Relaxed structures: CaInNH2

In CaInNH2, every Ca atom was replaced by Mg, Cd, Ba or Pb. Each began in the structure of CaInNH2, and the atoms and the lattice relaxed within its symmetry.

CaInNH2 (P-6m2), unstable to distortion according to a learned potential, relaxed in rev-vdW-DF2 (VASP):
{"group": "P-6m2", "cell": {"a": 3.54, "c": 9.292}, "sites": [["Ca", "1f", "2/3", "1/3", 0.5], ["H", "2g", 0, 0, 0.3768], ["In", "1c", "1/3", "2/3", 0], ["N", "1a", 0, 0, 0]]}

PbInNH2 (P-6m2), held on the lattice of CaInNH2, relaxed in rev-vdW-DF2 (VASP):
{"group": "P-6m2", "cell": {"a": 3.54, "c": 9.294}, "sites": [["H", "2g", 0, 0, 0.372], ["In", "1c", "1/3", "2/3", 0], ["N", "1a", 0, 0, 0], ["Pb", "1f", "2/3", "1/3", 0.5]]}
